Relaxed structures: P63/m Ti3Se4(10-10) on C2/m As2Te3(001)

4 cells of Ti3Se4(10-10) on 5 of As2Te3(001), with [1-21-6] along [1-50]; the film is strained by +2.7% and +2.0% in the plane and −1.6% along its normal. The learned potential PET-MAD placed the film on the substrate, for up to three pairs of terminations. DFT then relaxed up to 6 Å on each side of the interface, with the rest of the substrate held and the rest of the film rigid, and the same atoms of each slab alone.

The interface (60 As, 64 Se, 90 Te and 48 Ti atoms), relaxed in r2SCAN+rVV10:
262
Lattice="-10.0541 -7.3267 0 10.0541 -7.3267 0 0 0 61.44" pbc="T T F"
As -6.018 -7.676 6.661
As -1.996 -7.676 6.661
As 2.025 -7.676 6.661
As 6.047 -7.676 6.661
As 0.014 -0.349 6.661
Te 0.003 -12.551 7.508
Te -6.029 -5.224 7.508
Te -2.008 -5.224 7.508
Te 2.014 -5.224 7.508
Te 6.036 -5.224 7.508
Te -8.029 -8.746 8.099
Te -4.008 -8.746 8.099
Te 0.014 -8.746 8.099
Te 4.036 -8.746 8.099
Te 8.057 -8.746 8.099
As -8.047 -6.027 9.478
As -4.025 -6.027 9.478
As -0.003 -6.027 9.478
As 4.018 -6.027 9.478
As 8.04 -6.027 9.478
Te -2.01 -10.848 10.574
Te 2.012 -10.848 10.574
Te -4.021 -3.521 10.574
Te 0.001 -3.521 10.574
Te 4.022 -3.521 10.574
Te -0.002 -14.357 11.23
Te -6.034 -7.03 11.23
Te -2.012 -7.03 11.23
Te 2.009 -7.03 11.23
Te 6.031 -7.03 11.23
As 0 -11.829 12.326
As -6.032 -4.503 12.326
As -2.011 -4.503 12.326
As 2.011 -4.503 12.326
As 6.032 -4.503 12.326
Te -4.022 -9.211 13.786
Te 0 -9.211 13.786
Te 4.022 -9.211 13.786
Te -2.011 -1.884 13.786
Te 2.011 -1.884 13.786
Te -2.011 -12.734 14.258
Te 2.011 -12.734 14.258
Te -4.022 -5.407 14.258
Te 0 -5.407 14.258
Te 4.022 -5.407 14.258
As -2.011 -10.3 15.284
As 2.011 -10.3 15.284
As -4.022 -2.974 15.284
As 0 -2.974 15.284
As 4.022 -2.974 15.284
As 0 -14.109 16.538
As -6.032 -6.782 16.538
As -2.011 -6.782 16.538
As 2.011 -6.782 16.538
As 6.032 -6.782 16.538
Te -4.022 -11.675 17.564
Te 0 -11.675 17.564
Te 4.022 -11.675 17.564
Te -2.011 -4.349 17.564
Te 2.011 -4.349 17.564
Te -8.043 -7.872 18.036
Te -4.022 -7.872 18.036
Te 0 -7.872 18.036
Te 4.022 -7.872 18.036
Te 8.043 -7.872 18.036
As -2.011 -12.58 19.495
As 2.011 -12.58 19.495
As -4.022 -5.253 19.495
As 0 -5.253 19.495
As 4.022 -5.253 19.495
Te -6.032 -10.048 20.581
Te -2.011 -10.048 20.581
Te 2.011 -10.048 20.581
Te 6.032 -10.048 20.581
Te 0 -2.721 20.581
Te 0 -13.552 21.231
Te -6.032 -6.225 21.231
Te -2.011 -6.225 21.231
Te 2.011 -6.225 21.231
Te 6.032 -6.225 21.231
As -4.022 -11.02 22.316
As 0 -11.02 22.316
As 4.022 -11.02 22.316
As -2.011 -3.693 22.316
As 2.011 -3.693 22.316
Te -8.043 -8.401 23.776
Te -4.022 -8.401 23.776
Te 0 -8.401 23.776
Te 4.022 -8.401 23.776
Te 8.043 -8.401 23.776
Te -2.011 -11.924 24.247
Te 2.011 -11.924 24.247
Te -4.022 -4.597 24.247
Te 0 -4.597 24.247
Te 4.022 -4.597 24.247
As -6.033 -9.491 25.274
As -2.011 -9.491 25.274
As 2.011 -9.491 25.274
As 6.032 -9.491 25.274
As 0 -2.164 25.274
As 0 -13.299 26.528
As -6.032 -5.972 26.528
As -2.011 -5.972 26.528
As 2.011 -5.972 26.528
As 6.032 -5.972 26.528
Te -4.022 -10.866 27.554
Te 0 -10.866 27.554
Te 4.022 -10.866 27.554
Te -2.011 -3.539 27.554
Te 2.011 -3.539 27.554
Te -8.043 -7.062 28.026
Te -4.022 -7.062 28.026
Te 0 -7.062 28.026
Te 4.022 -7.062 28.026
Te 8.043 -7.062 28.026
As -2.011 -11.77 29.485
As 2.011 -11.77 29.485
As -4.022 -4.444 29.485
As 0 -4.443 29.485
As 4.022 -4.444 29.485
Te 2.003 -9.251 30.516
Te -6.03 -9.266 30.631
Te -2.031 -9.256 30.601
Te 6.054 -9.254 30.591
Te 0.015 -1.937 30.618
Te -0.001 -12.766 31.204
Te -6.036 -5.44 31.199
Te -2.015 -5.443 31.2
Te 2.01 -5.438 31.192
Te 6.04 -5.444 31.204
As 0.006 -10.265 32.299
As 4.019 -10.26 32.293
As -2.014 -2.964 32.339
As -4.017 -10.291 32.355
As 2.014 -2.969 32.37
Te 0.029 -7.542 33.475
Te 4.001 -7.546 33.481
Te -8.041 -7.599 33.637
Te -4.013 -7.599 33.658
Te 8.027 -7.602 33.674
Te -4.086 -3.771 34.204
Te -1.936 -11.063 34.268
Te 2.018 -11.008 34.29
Te -0.012 -3.762 34.328
Te 4.033 -3.761 34.336
As 2.017 -8.519 35.023
As -1.907 -8.58 35.056
As 5.947 -8.638 35.065
As -6.032 -8.623 35.157
As 0.002 -1.298 35.15
Se 6.77 -6.055 37.221
Se -3.39 -5.997 37.236
Se -3.711 -9.716 37.348
Se -2.388 -2.374 37.272
Ti -3.024 -11.549 38.794
Ti -3.035 -7.847 38.779
Ti 7.215 -7.831 38.846
Ti -2.863 -4.231 38.831
Se 5.051 -7.88 40.127
Se -5.011 -4.173 40.13
Se -5.081 -7.847 40.16
Se 4.977 -4.216 40.163
Se -1.886 -9.691 40.316
Se 1.732 -9.689 40.448
Se -1.876 -6.048 40.371
Se 8.18 -6.007 40.388
Se 1.71 -13.35 40.466
Se 1.711 -6.036 40.466
Se -1.903 -2.371 40.469
Se 1.712 -2.367 40.467
Ti -0.041 -11.503 40.757
Ti -0.044 -7.877 40.752
Ti -0.056 -4.189 40.757
Ti -0.059 -0.546 40.753
Ti -5.957 -9.695 41.703
Ti 4.115 -9.69 41.691
Ti 4.102 -6.057 41.694
Ti -5.953 -6.004 41.692
Ti -3.143 -11.514 41.874
Ti -3.143 -7.865 41.866
Ti 6.922 -7.843 41.903
Ti -3.136 -4.212 41.903
Ti 1.057 -9.696 42.944
Ti 1.067 -13.342 42.962
Ti 1.065 -6.042 42.961
Ti 1.069 -2.37 42.964
Se 2.967 -11.519 43.15
Se -7.088 -7.856 43.149
Se -0.76 -7.868 43.147
Se 2.967 -4.208 43.15
Se -0.76 -11.516 43.152
Se 2.965 -7.869 43.15
Se 9.311 -7.852 43.161
Se -0.747 -4.21 43.163
Se -4.039 -9.687 43.423
Se 6.015 -9.687 43.423
Se -4.039 -6.024 43.423
Se 6.015 -6.024 43.423
Ti -6.289 -9.699 44.831
Ti 3.765 -9.699 44.831
Ti -6.289 -6.036 44.831
Ti 3.765 -6.036 44.831
Se 1.315 -13.359 45.586
Se 1.315 -9.696 45.586
Se 1.315 -6.033 45.586
Se 1.315 -2.369 45.586
Se -5.339 -7.869 46.352
Se 4.715 -7.869 46.352
Se -5.339 -4.206 46.352
Se 4.715 -4.206 46.352
Ti 2.262 -11.535 47.109
Ti -7.792 -7.872 47.109
Ti 2.262 -7.872 47.109
Ti 2.262 -4.209 47.109
Se 0.019 -11.543 48.517
Se 0.019 -7.879 48.517
Se 0.019 -4.216 48.517
Se 0.019 -0.553 48.517
Se 3.046 -9.7 48.796
Se -7.008 -6.037 48.796
Se 3.046 -6.037 48.796
Se 3.046 -2.374 48.796
Se -3.3 -9.715 48.898
Se 6.754 -9.715 48.898
Se -3.3 -6.051 48.898
Se 6.754 -6.051 48.898
Ti -5.118 -7.875 49.002
Ti 4.936 -7.875 49.002
Ti -5.118 -4.211 49.002
Ti 4.936 -4.211 49.002
Ti -0.877 -13.373 50.084
Ti -0.877 -9.71 50.084
Ti -0.877 -6.047 50.084
Ti -0.877 -2.383 50.084
Ti 1.889 -11.537 50.256
Ti -8.165 -7.874 50.256
Ti 1.889 -7.874 50.256
Ti 1.889 -4.211 50.256
Ti -3.995 -9.714 51.224
Ti 6.059 -9.714 51.224
Ti -3.995 -6.051 51.224
Ti 6.059 -6.051 51.224
Se -5.753 -7.88 51.514
Se 4.301 -7.88 51.514
Se -5.753 -4.217 51.514
Se 4.301 -4.217 51.514
Se -2.141 -11.543 51.658
Se -2.141 -7.88 51.658
Se 7.913 -7.88 51.658
Se -2.142 -4.216 51.658
Se 1.035 -13.369 51.826
Se 1.035 -9.706 51.826
Se 1.035 -6.043 51.826
Se 1.035 -2.379 51.826
Ti -1.009 -13.374 53.232
Ti -1.009 -9.711 53.232
Ti -1.009 -6.048 53.232
Ti -1.009 -2.384 53.232
Se -0.784 -11.543 54.824
Se -0.784 -7.88 54.824
Se 9.27 -7.88 54.824
Se -0.784 -4.217 54.824

The strained slab of P63/m Ti3Se4(10-10) alone (64 Se and 48 Ti atoms), relaxed in r2SCAN+rVV10:
112
Lattice="-10.0541 -7.3267 0 10.0541 -7.3267 0 0 0 30.72" pbc="T T F"
Se -3.257 -9.682 6.575
Se 6.797 -9.682 6.575
Se -3.262 -6.019 6.575
Se 6.796 -6.019 6.575
Ti -2.97 -11.514 8.141
Ti -2.971 -7.85 8.141
Ti 7.084 -7.85 8.141
Ti -2.971 -4.187 8.141
Se -5.044 -7.851 9.499
Se 5.01 -7.851 9.499
Se -5.044 -4.188 9.499
Se 5.01 -4.188 9.499
Se -1.867 -9.682 9.73
Se -1.867 -6.019 9.73
Se 8.187 -6.019 9.73
Se -1.867 -2.355 9.73
Se 1.728 -13.346 9.835
Se 1.728 -9.683 9.835
Se 1.728 -6.02 9.835
Se 1.728 -2.356 9.835
Ti -0.036 -11.514 10.131
Ti -0.036 -7.851 10.131
Ti -0.036 -4.187 10.131
Ti -0.036 -0.525 10.131
Ti -5.936 -9.684 11.057
Ti 4.118 -9.684 11.057
Ti -5.936 -6.02 11.057
Ti 4.118 -6.02 11.057
Ti -3.131 -11.512 11.231
Ti -3.13 -7.848 11.231
Ti 6.924 -7.848 11.231
Ti -3.13 -4.185 11.231
Ti 1.073 -13.348 12.323
Ti 1.073 -9.685 12.323
Ti 1.073 -6.021 12.323
Ti 1.073 -2.358 12.323
Se -0.746 -11.516 12.524
Se 2.982 -11.517 12.512
Se -7.072 -7.854 12.512
Se -0.746 -7.852 12.524
Se 2.982 -7.854 12.512
Se 9.309 -7.852 12.524
Se -0.746 -4.189 12.524
Se 2.982 -4.19 12.512
Se -4.016 -9.678 12.78
Se 6.038 -9.678 12.78
Se -4.016 -6.014 12.78
Se 6.038 -6.014 12.78
Ti -6.266 -9.689 14.187
Ti 3.788 -9.689 14.187
Ti -6.266 -6.026 14.187
Ti 3.788 -6.026 14.187
Se 1.337 -13.35 14.943
Se 1.337 -9.686 14.943
Se 1.337 -6.023 14.943
Se 1.337 -2.36 14.943
Se -5.317 -7.86 15.708
Se 4.737 -7.86 15.708
Se -5.317 -4.196 15.708
Se 4.737 -4.196 15.708
Ti 2.285 -11.526 16.465
Ti -7.769 -7.862 16.465
Ti 2.285 -7.862 16.465
Ti 2.285 -4.199 16.465
Se 0.042 -11.533 17.873
Se 0.042 -7.87 17.873
Se 0.042 -4.207 17.873
Se 0.042 -0.543 17.873
Se 3.068 -9.691 18.152
Se -6.986 -6.028 18.152
Se 3.068 -6.028 18.152
Se 3.068 -2.364 18.152
Se -3.277 -9.705 18.255
Se 6.777 -9.705 18.255
Se -3.277 -6.042 18.255
Se 6.777 -6.042 18.255
Ti -5.096 -7.865 18.358
Ti 4.958 -7.865 18.358
Ti -5.096 -4.202 18.358
Ti 4.958 -4.202 18.358
Ti -0.854 -13.364 19.44
Ti -0.854 -9.7 19.44
Ti -0.854 -6.037 19.44
Ti -0.854 -2.374 19.44
Ti 1.912 -11.528 19.612
Ti -8.142 -7.865 19.612
Ti 1.912 -7.865 19.612
Ti 1.912 -4.201 19.612
Ti -3.972 -9.705 20.581
Ti 6.082 -9.705 20.581
Ti -3.972 -6.041 20.581
Ti 6.082 -6.041 20.581
Se -5.731 -7.871 20.871
Se 4.323 -7.871 20.871
Se -5.731 -4.207 20.871
Se 4.324 -4.207 20.871
Se -2.119 -11.534 21.015
Se -2.119 -7.87 21.015
Se 7.935 -7.87 21.015
Se -2.119 -4.207 21.015
Se 1.058 -13.36 21.182
Se 1.058 -9.697 21.182
Se 1.058 -6.033 21.182
Se 1.058 -2.37 21.182
Ti -0.986 -13.365 22.588
Ti -0.986 -9.701 22.588
Ti -0.986 -6.038 22.588
Ti -0.986 -2.375 22.588
Se -0.762 -11.534 24.18
Se -0.762 -7.87 24.18
Se 9.293 -7.87 24.18
Se -0.761 -4.207 24.18
